Relaxed structures: Cu3Sb with Ni on 4 of 18 Cu sites

The cell and atoms relaxed within their starting symmetry. The learned potential PET-MAD chose the sites of any additives.

The crystal (Cu14Ni4Sb6), relaxed in r2SCAN:
{"group": "P-1", "cell": {"a": 6.412, "b": 6.948, "c": 8.454, "alpha": 78.32, "beta": 85.1, "gamma": 65.36}, "sites": [["Cu", "2i", 0.0146, 0.4953, 0.7552], ["Cu", "2i", 0.1596, 0.7908, 0.194], ["Cu", "2i", 0.2888, 0.863, 0.89], ["Cu", "2i", 0.3247, 0.4624, 0.0379], ["Cu", "2i", 0.3718, 0.8165, 0.4275], ["Cu", "2i", 0.372, 0.1799, 0.2998], ["Cu", "2i", 0.4761, 0.1404, 0.8693], ["Ni", "2i", 0.0192, 0.8723, 0.6457], ["Ni", "2i", 0.2098, 0.5175, 0.4701], ["Sb", "2i", 0.1043, 0.1984, 0.0552], ["Sb", "2i", 0.1908, 0.1558, 0.594], ["Sb", "2i", 0.4273, 0.5406, 0.7121]]}
